Relaxed structures from a DFT study of interstitial Cu at the intrinsic stacking fault on (111) in GaSb (F-43m)

They can include metastable forms and reference structures, such as a clean host or a free molecule. Learned potentials proposed many of the starting structures, and made any amorphous part.

A guest at one site (CuGa96Sb96, charge +1), relaxed in r2SCAN:
193
Lattice="13.009 -7.5107 0 0 15.0215 0 0 0 28.3559" pbc="T T T"
Ga 6.609 -3.768 0.004
Ga 4.367 0.017 0.032
Ga 2.21 3.852 0.004
Ga 12.98 7.5 0.005
Ga 2.145 11.246 0.005
Sb 10.841 -3.753 2.646
Sb 8.677 0.004 2.645
Sb 13.007 -0.001 2.645
Sb 6.51 3.757 2.645
Sb 10.843 3.756 2.644
Sb 4.338 7.509 2.646
Sb 8.671 7.509 2.645
Sb 6.508 -3.754 2.65
Sb 4.324 -0.008 2.668
Sb 2.171 3.757 2.65
Sb 13 7.511 2.653
Sb 2.164 11.258 2.653
Ga 8.678 -5.011 3.533
Ga 13.007 -5.005 3.53
Ga 10.842 -1.251 3.533
Ga 6.513 -1.25 3.529
Ga 4.343 2.51 3.529
Ga 8.677 2.506 3.533
Ga 13.004 2.499 3.536
Ga 2.168 6.265 3.533
Ga 6.506 6.259 3.533
Ga 10.834 6.256 3.536
Ga 4.337 10.011 3.53
Ga 2.149 13.759 3.536
Sb 8.676 -5.006 6.184
Sb 2.169 -1.252 6.186
Sb 10.842 -1.251 6.184
Sb 6.506 -1.249 6.182
Sb 0.004 2.506 6.181
Sb 4.34 2.503 6.182
Sb 8.677 2.506 6.183
Sb 2.171 6.261 6.184
Sb 6.507 6.259 6.184
Sb 10.842 6.26 6.186
Sb 0.002 10.014 6.186
Sb 4.341 10.016 6.181
Ga 10.845 -6.257 7.065
Ga 4.34 -2.502 7.065
Ga 8.675 -2.502 7.064
Ga 2.171 1.254 7.065
Ga 6.51 1.255 7.066
Ga 10.843 1.253 7.067
Ga 0.003 5.01 7.065
Ga 4.339 5.008 7.064
Ga 8.675 5.009 7.067
Ga 2.172 8.765 7.065
Ga 6.508 8.763 7.065
Ga 0.001 12.518 7.067
Sb 10.845 -6.256 9.716
Sb 4.34 -2.502 9.716
Sb 8.675 -2.502 9.715
Sb 2.172 1.254 9.716
Sb 6.508 1.254 9.716
Sb 10.844 1.253 9.717
Sb 0.004 5.009 9.716
Sb 4.34 5.008 9.715
Sb 8.676 5.009 9.717
Sb 2.173 8.765 9.716
Sb 6.508 8.764 9.716
Sb 0.003 12.519 9.717
Ga 6.509 -3.753 10.601
Ga 10.845 -3.752 10.601
Ga 0.005 0.002 10.601
Ga 4.341 0.002 10.601
Ga 8.677 0.002 10.601
Ga 2.172 3.758 10.601
Ga 6.508 3.758 10.601
Ga 10.845 3.757 10.602
Ga 0.005 7.513 10.601
Ga 4.341 7.512 10.601
Ga 8.678 7.514 10.601
Ga 2.173 11.268 10.601
Sb 6.51 -3.753 13.27
Sb 10.846 -3.752 13.27
Sb 0.005 0.003 13.27
Sb 4.342 0.003 13.27
Sb 8.679 0.002 13.269
Sb 2.173 3.758 13.27
Sb 6.509 3.759 13.269
Sb 10.845 3.758 13.271
Sb 0.006 7.514 13.27
Sb 4.342 7.513 13.27
Sb 8.678 7.514 13.27
Sb 2.173 11.269 13.27
Ga 10.846 -6.256 14.157
Ga 4.341 -2.501 14.157
Ga 8.677 -2.502 14.159
Ga 2.173 1.254 14.157
Ga 6.511 1.255 14.154
Ga 10.846 1.254 14.158
Ga 0.004 5.01 14.159
Ga 4.34 5.009 14.159
Ga 8.677 5.01 14.158
Ga 2.173 8.765 14.157
Ga 6.509 8.765 14.159
Ga 0.004 12.52 14.158
Sb 10.849 -6.254 16.827
Sb 4.345 -2.5 16.828
Sb 8.681 -2.5 16.829
Sb 2.176 1.257 16.828
Sb 6.518 1.259 16.823
Sb 10.849 1.255 16.827
Sb 0.007 5.012 16.828
Sb 4.344 5.012 16.829
Sb 8.68 5.012 16.827
Sb 2.177 8.766 16.827
Sb 6.513 8.766 16.828
Sb 0.006 12.521 16.828
Ga 6.513 -3.752 17.711
Ga 10.85 -3.751 17.713
Ga 0.008 0.004 17.707
Ga 4.351 0.008 17.696
Ga 8.682 0.004 17.711
Ga 2.176 3.761 17.711
Ga 6.513 3.762 17.711
Ga 10.847 3.759 17.711
Ga 0.009 7.516 17.711
Ga 4.345 7.516 17.713
Ga 8.682 7.516 17.711
Ga 2.176 11.27 17.707
Sb 6.515 -3.754 20.367
Sb 10.85 -3.749 20.369
Sb 0.001 0.006 20.365
Sb 4.378 0.024 20.352
Sb 8.688 0.005 20.366
Sb 2.175 3.764 20.367
Sb 6.517 3.766 20.366
Sb 10.844 3.757 20.366
Sb 0.011 7.518 20.365
Sb 4.346 7.515 20.369
Sb 8.685 7.517 20.365
Sb 2.175 11.263 20.365
Ga 8.685 -5.004 21.249
Ga 6.527 -1.253 21.245
Ga 2.206 -1.23 21.16
Ga 10.856 -1.246 21.248
Ga 0.011 2.509 21.246
Ga 4.346 2.523 21.245
Ga 2.177 6.267 21.249
Ga 6.518 6.268 21.248
Ga 4.347 10.02 21.246
Ga 8.677 2.506 21.252
Ga 10.846 6.256 21.251
Ga 0.001 10.02 21.251
Sb 2.125 13.745 23.849
Sb 8.675 -5.006 23.906
Sb 12.98 -5.006 23.908
Sb 10.85 -1.251 23.904
Sb 6.52 -1.249 23.904
Sb 4.347 2.515 23.904
Sb 8.672 2.503 23.909
Sb 13 2.496 23.907
Sb 2.17 6.26 23.906
Sb 6.51 6.266 23.904
Sb 10.83 6.254 23.907
Sb 4.323 9.988 23.908
Ga 8.689 -2.506 24.788
Ga 10.836 1.248 24.799
Ga 2.153 1.298 24.768
Ga 6.507 1.253 24.798
Ga 0.007 5.011 24.798
Ga 4.342 5.022 24.788
Ga 8.667 5.004 24.799
Ga 12.979 4.99 24.806
Ga 10.826 8.749 24.808
Ga 2.149 8.756 24.808
Ga 6.512 8.766 24.798
Ga 4.369 12.481 24.768
Cu 3.314 -0.591 26.104
Sb 8.717 -2.48 27.441
Sb 4.379 5.034 27.441
Sb 2.124 1.305 27.501
Sb 6.519 1.26 27.454
Sb 10.848 1.259 27.453
Sb 0.006 5.011 27.451
Sb 8.683 5.009 27.453
Sb 2.164 8.753 27.459
Sb 6.511 8.765 27.451
Sb 10.831 8.763 27.459
Sb 0.005 12.52 27.456
Sb 4.361 12.453 27.501
Ga 10.845 3.757 28.349
Ga 10.86 -3.76 28.353
Ga 8.687 0.013 28.352
Ga 13.005 0 28.351
Ga 6.523 3.761 28.352
Ga 4.342 7.529 28.353
Ga 8.671 7.507 28.351

A guest at one site (CuGa96Sb96, charge +1), relaxed in r2SCAN:
193
Lattice="13.009 -7.5107 0 0 15.0215 0 0 0 28.3559" pbc="T T T"
Sb 6.507 -3.755 2.634
Sb 10.838 -3.751 2.628
Sb 0 0 2.63
Sb 4.34 0 2.63
Sb 8.677 0 2.636
Sb 2.17 3.759 2.63
Sb 6.515 3.762 2.623
Sb 10.844 3.756 2.632
Sb 0.002 7.512 2.634
Sb 4.338 7.514 2.636
Sb 8.675 7.513 2.632
Sb 2.171 11.262 2.628
Ga 8.675 -5.006 3.515
Ga 13.007 -5.003 3.498
Ga 6.508 -1.251 3.512
Ga 10.846 -1.251 3.518
Ga 4.347 2.51 3.488
Ga 8.677 2.504 3.512
Ga 2.17 6.261 3.512
Ga 6.507 6.262 3.512
Ga 10.842 6.259 3.51
Ga 0.002 10.016 3.515
Ga 4.339 10.018 3.518
Ga 2.17 13.766 3.498
Sb 4.379 2.528 6.145
Sb 8.675 -5.005 6.172
Sb 12.991 -4.997 6.157
Sb 6.508 -1.254 6.17
Sb 10.845 -1.252 6.177
Sb 8.681 2.505 6.17
Sb 2.168 6.263 6.17
Sb 6.51 6.265 6.17
Sb 10.837 6.257 6.167
Sb 0.003 10.015 6.172
Sb 4.338 10.018 6.177
Sb 2.168 13.749 6.157
Ga 2.195 1.267 6.891
Ga 6.521 1.245 7.05
Ga 4.339 5.024 7.05
Ga 4.343 -2.499 7.062
Ga 8.676 -2.504 7.056
Ga 10.845 1.252 7.056
Ga 0.007 5.011 7.062
Ga 8.671 5.006 7.056
Ga 12.999 5.007 7.055
Ga 2.17 8.766 7.056
Ga 6.507 8.766 7.056
Ga 10.836 8.754 7.055
Sb 2.097 1.211 9.579
Sb 8.66 -2.505 9.71
Sb 12.989 -2.514 9.724
Sb 10.832 1.242 9.711
Sb 6.505 1.256 9.705
Sb 4.34 5.006 9.705
Sb 8.667 5.004 9.71
Sb 12.99 4.99 9.71
Sb 2.16 8.753 9.71
Sb 6.491 8.76 9.711
Sb 10.816 8.755 9.71
Sb 4.317 12.506 9.724
Ga 10.818 -3.768 10.602
Ga 4.343 -0.006 10.57
Ga 8.666 -0.007 10.606
Ga 13.003 -0.004 10.605
Ga 10.826 3.742 10.606
Ga 2.166 3.765 10.57
Ga 6.504 3.755 10.6
Ga 4.327 7.509 10.606
Ga 8.653 7.505 10.606
Ga 12.97 7.488 10.598
Ga 2.146 11.253 10.602
Ga 6.498 11.263 10.605
Cu 2.908 1.679 11.974
Sb 6.504 -3.757 13.273
Sb 10.806 -3.773 13.268
Sb 4.39 -0.024 13.327
Sb 8.681 0.001 13.275
Sb 2.174 3.814 13.327
Sb 6.512 3.76 13.27
Sb 10.834 3.753 13.275
Sb -0.001 7.511 13.273
Sb 4.341 7.517 13.275
Sb 8.667 7.506 13.275
Sb 13.002 7.507 13.281
Sb 2.135 11.245 13.268
Ga 8.658 -2.495 14.183
Ga 12.932 -2.494 14.174
Ga 6.544 1.278 14.197
Ga 10.843 1.253 14.178
Ga 4.379 5.028 14.196
Ga 8.675 5.009 14.178
Ga 12.995 5.001 14.18
Ga 2.169 8.746 14.183
Ga 6.507 8.764 14.178
Ga 10.828 8.754 14.18
Ga 4.306 12.447 14.174
Ga 2.13 1.23 14.292
Sb 10.842 -6.256 16.843
Sb 4.338 -2.504 16.839
Sb 8.677 -2.499 16.846
Sb 10.847 1.256 16.842
Sb 0.001 5.009 16.839
Sb 8.678 5.011 16.842
Sb 2.174 8.764 16.846
Sb 6.511 8.767 16.842
Sb 0.003 12.518 16.843
Sb 2.18 1.259 16.917
Sb 6.522 1.262 16.856
Sb 4.354 5.018 16.856
Ga 6.511 -3.753 17.73
Ga 10.843 -3.754 17.735
Ga 4.368 -0.006 17.741
Ga 8.687 0.002 17.739
Ga 2.178 3.786 17.741
Ga 6.518 3.764 17.747
Ga 10.844 3.758 17.734
Ga 0.005 7.516 17.73
Ga 4.345 7.523 17.739
Ga 8.676 7.512 17.734
Ga 12.996 7.504 17.741
Ga 2.171 11.268 17.734
Sb 6.507 -3.752 20.381
Sb 10.843 -3.753 20.383
Sb 0.003 0.002 20.389
Sb 4.345 -0.001 20.389
Sb 8.679 0.002 20.387
Sb 2.172 3.763 20.389
Sb 6.512 3.76 20.393
Sb 10.845 3.758 20.383
Sb 0.004 7.511 20.381
Sb 4.342 7.515 20.387
Sb 8.677 7.513 20.383
Sb 2.172 11.267 20.383
Ga 8.675 -5.005 21.264
Ga 2.173 -1.252 21.265
Ga 6.514 -1.252 21.269
Ga 10.847 -1.25 21.267
Ga 0.002 2.508 21.265
Ga 4.342 2.507 21.265
Ga 8.68 2.506 21.27
Ga 2.173 6.267 21.269
Ga 6.51 6.264 21.27
Ga 10.843 6.26 21.267
Ga 0.003 10.015 21.264
Ga 4.341 10.018 21.267
Sb 8.676 -5.004 23.917
Sb 10.845 -1.25 23.919
Sb 2.173 -1.25 23.918
Sb 6.509 -1.25 23.92
Sb 0.004 2.506 23.918
Sb 4.34 2.506 23.918
Sb 8.678 2.506 23.921
Sb 2.172 6.262 23.92
Sb 6.509 6.262 23.921
Sb 10.845 6.262 23.918
Sb 0.004 10.015 23.917
Sb 4.34 10.017 23.919
Ga 10.844 -6.256 24.797
Ga 4.341 -2.501 24.8
Ga 8.677 -2.502 24.8
Ga 2.172 1.254 24.798
Ga 6.509 1.254 24.799
Ga 10.846 1.253 24.801
Ga 0.004 5.01 24.8
Ga 4.341 5.01 24.799
Ga 8.678 5.01 24.799
Ga 2.172 8.765 24.8
Ga 6.508 8.766 24.801
Ga 0.004 12.519 24.797
Sb 10.844 -6.256 27.451
Sb 4.34 -2.502 27.453
Sb 8.675 -2.501 27.453
Sb 2.171 1.254 27.452
Sb 6.509 1.254 27.453
Sb 10.844 1.253 27.454
Sb 0.003 5.01 27.453
Sb 4.34 5.01 27.453
Sb 8.679 5.011 27.451
Sb 2.171 8.763 27.453
Sb 6.507 8.765 27.454
Sb 0.004 12.519 27.451
Ga 6.508 -3.753 28.335
Ga 10.843 -3.752 28.33
Ga 0.003 0.002 28.33
Ga 4.34 0.002 28.33
Ga 8.677 0.002 28.335
Ga 2.172 3.758 28.33
Ga 6.512 3.759 28.326
Ga 10.846 3.757 28.333
Ga 0.003 7.513 28.335
Ga 4.34 7.514 28.335
Ga 8.676 7.514 28.333
Ga 2.172 11.266 28.33

A guest at one site (CuGa96Sb96, charge +1), relaxed in r2SCAN:
193
Lattice="13.009 -7.5107 0 0 15.0215 0 0 0 28.3559" pbc="T T T"
Sb 10.843 -3.759 2.638
Sb 0.004 -0.004 2.636
Sb 4.34 -0.004 2.635
Sb 8.676 -0.003 2.638
Sb 2.171 3.752 2.636
Sb 6.509 3.753 2.635
Sb 10.845 3.753 2.637
Sb 0.003 7.509 2.638
Sb 4.34 7.508 2.636
Sb 8.679 7.509 2.634
Sb 2.172 11.26 2.634
Sb 6.508 11.262 2.637
Ga 8.676 -5.01 3.519
Ga 6.509 -1.256 3.516
Ga 10.845 -1.255 3.516
Ga 0.003 2.501 3.515
Ga 4.341 2.5 3.512
Ga 8.677 2.501 3.516
Ga 2.172 6.257 3.515
Ga 6.512 6.258 3.51
Ga 10.845 6.256 3.517
Ga 0.004 10.012 3.519
Ga 4.34 10.011 3.517
Ga 2.172 13.763 3.51
Sb 6.508 -1.256 6.171
Sb 10.84 -1.253 6.172
Sb 0.001 2.5 6.171
Sb 4.341 2.5 6.168
Sb 8.677 2.501 6.171
Sb 2.171 6.259 6.171
Sb 6.516 6.261 6.164
Sb 10.844 6.256 6.173
Sb 0.002 10.013 6.176
Sb 4.339 10.011 6.173
Sb 8.674 10.011 6.176
Sb 2.171 13.757 6.164
Ga 2.172 1.24 7.029
Ga 6.51 1.248 7.047
Ga 0.001 5.006 7.043
Ga 4.348 5.01 7.029
Ga 4.341 -2.507 7.052
Ga 8.675 -2.506 7.054
Ga 10.844 1.25 7.054
Ga 8.678 5.004 7.052
Ga 2.172 8.762 7.054
Ga 6.505 8.76 7.057
Ga 10.843 8.759 7.054
Ga 0.002 12.518 7.057
Sb 8.674 -2.505 9.71
Sb 12.998 -2.498 9.702
Sb 2.175 1.211 9.685
Sb 6.512 1.246 9.702
Sb 10.842 1.25 9.71
Sb 4.374 5.021 9.685
Sb 8.681 5.005 9.708
Sb 2.169 8.764 9.711
Sb 6.504 8.759 9.715
Sb 10.839 8.759 9.711
Sb 0.002 12.518 9.715
Sb 4.341 12.51 9.707
Ga 2.196 3.739 10.429
Ga 6.508 -3.758 10.598
Ga 10.837 -3.762 10.598
Ga 4.352 -0.009 10.59
Ga 8.677 -0.003 10.598
Ga 6.52 3.745 10.59
Ga 10.845 3.753 10.598
Ga 0.003 7.517 10.598
Ga 4.333 7.514 10.604
Ga 8.672 7.507 10.598
Ga 13.005 7.512 10.604
Ga 2.17 11.268 10.598
Sb 2.088 3.799 13.135
Sb 12.99 -7.501 13.283
Sb 10.812 -3.749 13.269
Sb 4.338 0.002 13.263
Sb 8.665 0.002 13.269
Sb 12.988 0.019 13.269
Sb 6.503 3.751 13.263
Sb 10.829 3.766 13.27
Sb 4.317 7.519 13.283
Sb 8.661 7.512 13.269
Sb 2.159 11.274 13.269
Sb 6.488 11.269 13.27
Ga 2.164 1.244 14.134
Ga 4.339 5.011 14.134
Ga 8.649 -2.499 14.169
Ga 12.963 -2.479 14.161
Ga 6.5 1.252 14.163
Ga 10.822 1.266 14.169
Ga 8.663 5.014 14.169
Ga 13 5.009 14.167
Ga 2.145 8.773 14.165
Ga 6.496 8.765 14.167
Ga 10.818 8.774 14.165
Ga 4.323 12.52 14.169
Cu 2.905 3.33 15.524
Sb 8.668 -2.5 16.836
Sb 13.002 -2.499 16.842
Sb 6.515 1.246 16.831
Sb 10.836 1.254 16.836
Sb 8.681 5.006 16.837
Sb 13.008 5.006 16.834
Sb 2.137 8.784 16.83
Sb 6.504 8.765 16.834
Sb 10.807 8.779 16.83
Sb 4.341 12.512 16.837
Sb 2.176 1.196 16.89
Sb 4.388 5.029 16.89
Ga 6.509 -3.756 17.735
Ga 10.83 -3.748 17.737
Ga 8.679 -0.003 17.736
Ga 12.998 0.007 17.737
Ga 10.844 3.753 17.735
Ga 8.66 7.503 17.739
Ga 12.934 7.501 17.732
Ga 4.308 7.582 17.732
Ga 2.17 11.283 17.739
Ga 4.382 -0.02 17.753
Ga 6.546 3.727 17.752
Ga 2.133 3.777 17.847
Sb 6.509 -3.76 20.384
Sb 10.84 -3.754 20.385
Sb 0.005 -0.003 20.381
Sb 4.349 -0.014 20.397
Sb 8.676 -0.003 20.385
Sb 13.007 -0.002 20.385
Sb 6.522 3.751 20.397
Sb 10.846 3.752 20.384
Sb 4.341 7.506 20.381
Sb 8.678 7.509 20.386
Sb 2.171 11.261 20.386
Sb 2.182 3.747 20.458
Ga 8.675 -5.01 21.271
Ga 12.994 -5.017 21.279
Ga 6.518 -1.261 21.279
Ga 10.842 -1.253 21.274
Ga 4.371 2.483 21.285
Ga 8.687 2.496 21.279
Ga 2.169 6.276 21.279
Ga 6.513 6.258 21.27
Ga 10.844 6.254 21.268
Ga 0.003 10.013 21.271
Ga 4.342 10.013 21.268
Ga 2.173 13.763 21.27
Sb 8.677 -5.01 23.922
Sb 6.511 -1.257 23.928
Sb 10.843 -1.254 23.925
Sb 0.001 2.5 23.929
Sb 4.344 2.498 23.933
Sb 8.68 2.499 23.928
Sb 2.172 6.258 23.929
Sb 6.507 6.257 23.921
Sb 10.846 6.257 23.92
Sb 0.004 10.011 23.922
Sb 4.34 10.01 23.92
Sb 2.17 13.767 23.921
Ga 4.34 -2.507 24.803
Ga 8.678 -2.508 24.809
Ga 2.172 1.247 24.806
Ga 6.514 1.246 24.811
Ga 10.847 1.249 24.809
Ga 0.002 5.006 24.807
Ga 4.342 5.006 24.806
Ga 8.677 5.005 24.803
Ga 2.172 8.763 24.807
Ga 6.509 8.761 24.805
Ga 10.842 8.758 24.807
Ga 0.003 12.515 24.805
Sb 10.845 -6.262 27.458
Sb 8.677 -2.508 27.46
Sb 2.172 1.248 27.458
Sb 6.51 1.248 27.461
Sb 10.846 1.249 27.46
Sb 0.003 5.004 27.459
Sb 4.34 5.004 27.458
Sb 8.677 5.005 27.456
Sb 2.172 8.759 27.458
Sb 6.508 8.759 27.457
Sb 0.004 12.515 27.457
Sb 4.34 12.514 27.456
Ga 6.508 -3.759 28.338
Ga 10.845 -3.759 28.34
Ga 0.004 -0.003 28.338
Ga 4.341 -0.004 28.337
Ga 8.678 -0.004 28.341
Ga 2.172 3.753 28.338
Ga 6.51 3.753 28.337
Ga 10.845 3.753 28.338
Ga 0.005 7.508 28.34
Ga 4.341 7.508 28.338
Ga 8.677 7.508 28.337
Ga 2.172 11.263 28.337

A guest at one site (CuGa96Sb96, charge +1), relaxed in r2SCAN:
193
Lattice="13.009 -7.5107 0 0 15.0215 0 0 0 28.3559" pbc="T T T"
Sb 10.837 -3.755 2.629
Sb 4.336 -0.002 2.628
Sb 8.673 -0.001 2.626
Sb 13.006 0.002 2.629
Sb 2.166 3.756 2.628
Sb 6.506 3.756 2.629
Sb 10.843 3.756 2.629
Sb 4.336 7.512 2.626
Sb 8.674 7.513 2.629
Sb 13.007 7.51 2.626
Sb 2.167 11.263 2.629
Sb 6.505 11.263 2.629
Ga 8.672 -5.007 3.515
Ga 13.006 -5.008 3.501
Ga 6.506 -1.254 3.501
Ga 10.84 -1.252 3.508
Ga 4.336 2.504 3.501
Ga 8.676 2.503 3.501
Ga 2.167 6.262 3.501
Ga 6.505 6.262 3.501
Ga 10.841 6.259 3.508
Ga 0 10.015 3.515
Ga 4.336 10.014 3.508
Ga 2.166 13.767 3.501
Sb 8.672 -5.007 6.175
Sb 13 -5.009 6.158
Sb 6.509 -1.259 6.158
Sb 10.841 -1.252 6.167
Sb 4.336 2.504 6.165
Sb 8.681 2.502 6.158
Sb 2.164 6.267 6.158
Sb 6.507 6.267 6.158
Sb 10.839 6.258 6.167
Sb -0.001 10.014 6.175
Sb 4.336 10.015 6.167
Sb 2.162 13.763 6.158
Ga 4.336 -2.499 7.034
Ga 2.163 1.249 7.015
Ga 6.51 1.249 7.014
Ga 0.004 5.005 7.034
Ga 4.336 5.014 7.015
Ga 8.668 5.005 7.035
Ga 8.677 -2.502 7.054
Ga 10.842 1.247 7.054
Ga 13.004 5.008 7.054
Ga 2.171 8.766 7.054
Ga 6.501 8.766 7.054
Ga 10.84 8.758 7.054
Sb 8.674 -2.508 9.712
Sb 12.992 -2.495 9.692
Sb 2.103 1.214 9.681
Sb 6.569 1.212 9.68
Sb 10.847 1.252 9.712
Sb 8.687 5.015 9.692
Sb 13.006 5.002 9.712
Sb 4.335 5.084 9.681
Sb 2.164 8.767 9.712
Sb 6.507 8.768 9.712
Sb 10.834 8.762 9.712
Sb 4.335 12.499 9.691
Cu 4.337 2.504 10.227
Ga 6.509 -3.751 10.617
Ga 10.84 -3.761 10.617
Ga 4.336 -0.052 10.625
Ga 10.84 3.75 10.616
Ga 2.123 3.782 10.625
Ga 6.548 3.781 10.626
Ga 0.005 7.512 10.616
Ga 8.667 7.513 10.617
Ga 2.163 11.269 10.617
Ga 8.735 -0.035 10.673
Ga 12.947 7.475 10.673
Ga 4.337 7.583 10.673
Sb 6.503 -3.756 13.282
Sb 10.84 -3.756 13.282
Sb 4.335 -0.007 13.289
Sb 8.676 -0.003 13.319
Sb 2.161 3.758 13.289
Sb 6.509 3.758 13.29
Sb 10.839 3.755 13.282
Sb -0.001 7.51 13.282
Sb 4.335 7.515 13.319
Sb 8.671 7.51 13.282
Sb 13.003 7.508 13.319
Sb 2.167 11.266 13.282
Ga 8.67 -2.516 14.187
Ga 12.998 -2.499 14.185
Ga 2.17 1.253 14.181
Ga 6.499 1.253 14.181
Ga 10.848 1.256 14.187
Ga 4.334 5.002 14.181
Ga 8.68 5.012 14.185
Ga 13.007 4.995 14.187
Ga 2.157 8.767 14.187
Ga 6.512 8.767 14.187
Ga 10.83 8.767 14.187
Ga 4.334 12.506 14.185
Sb 10.838 -6.258 16.849
Sb 4.336 -2.504 16.848
Sb 8.673 -2.506 16.849
Sb 2.17 1.253 16.845
Sb 6.503 1.253 16.845
Sb 10.844 1.253 16.849
Sb -0.001 5.008 16.848
Sb 4.337 5.006 16.845
Sb 8.674 5.008 16.848
Sb 2.166 8.764 16.849
Sb 6.507 8.764 16.849
Sb 0 12.515 16.849
Ga 6.505 -3.754 17.737
Ga 10.842 -3.755 17.737
Ga 0 0 17.73
Ga 4.337 0 17.733
Ga 8.674 0 17.73
Ga 2.168 3.756 17.733
Ga 6.506 3.756 17.733
Ga 10.841 3.756 17.737
Ga 0.001 7.511 17.737
Ga 4.337 7.513 17.73
Ga 8.673 7.511 17.737
Ga 2.169 11.267 17.737
Sb 6.503 -3.755 20.385
Sb 10.84 -3.755 20.385
Sb 0 0 20.38
Sb 4.336 0 20.382
Sb 8.671 0 20.38
Sb 2.167 3.755 20.382
Sb 6.504 3.755 20.382
Sb 10.84 3.756 20.385
Sb -0.001 7.51 20.385
Sb 4.336 7.51 20.38
Sb 8.672 7.51 20.385
Sb 2.168 11.266 20.385
Ga 8.672 -5.007 21.263
Ga 2.168 -1.251 21.263
Ga 6.504 -1.251 21.263
Ga 10.839 -1.251 21.263
Ga 0 2.503 21.263
Ga 4.336 2.504 21.262
Ga 8.672 2.503 21.263
Ga 2.168 6.259 21.263
Ga 6.504 6.259 21.263
Ga 10.842 6.26 21.263
Ga 0 10.014 21.263
Ga 4.336 10.013 21.263
Sb 8.672 -5.007 23.916
Sb 2.168 -1.252 23.916
Sb 6.503 -1.252 23.916
Sb 10.839 -1.252 23.916
Sb 0 2.503 23.916
Sb 4.336 2.503 23.915
Sb 8.671 2.503 23.916
Sb 2.168 6.258 23.916
Sb 6.504 6.258 23.916
Sb 10.841 6.259 23.916
Sb -0.001 10.014 23.915
Sb 4.336 10.013 23.916
Ga 10.841 -6.258 24.795
Ga 4.336 -2.504 24.796
Ga 8.672 -2.504 24.795
Ga 2.168 1.252 24.796
Ga 6.504 1.252 24.795
Ga 10.84 1.252 24.795
Ga -0.001 5.007 24.796
Ga 4.336 5.007 24.795
Ga 8.673 5.007 24.796
Ga 2.167 8.762 24.795
Ga 6.505 8.762 24.795
Ga 0 12.518 24.795
Sb 10.84 -6.258 27.449
Sb 8.671 -2.504 27.449
Sb 2.167 1.252 27.45
Sb 6.504 1.252 27.45
Sb 10.84 1.252 27.449
Sb 4.336 5.007 27.45
Sb 2.167 8.762 27.449
Sb 6.504 8.762 27.449
Sb 0 12.517 27.449
Sb 13.007 -2.503 27.451
Sb 8.673 5.007 27.451
Sb 4.336 12.517 27.451
Ga 6.505 -3.757 28.328
Ga 10.839 -3.755 28.328
Ga -0.001 0 28.326
Ga 4.336 0 28.328
Ga 8.673 0 28.326
Ga 2.168 3.755 28.328
Ga 6.504 3.755 28.328
Ga 10.842 3.756 28.328
Ga -0.001 7.512 28.328
Ga 4.336 7.511 28.326
Ga 8.673 7.512 28.328
Ga 2.167 11.265 28.328
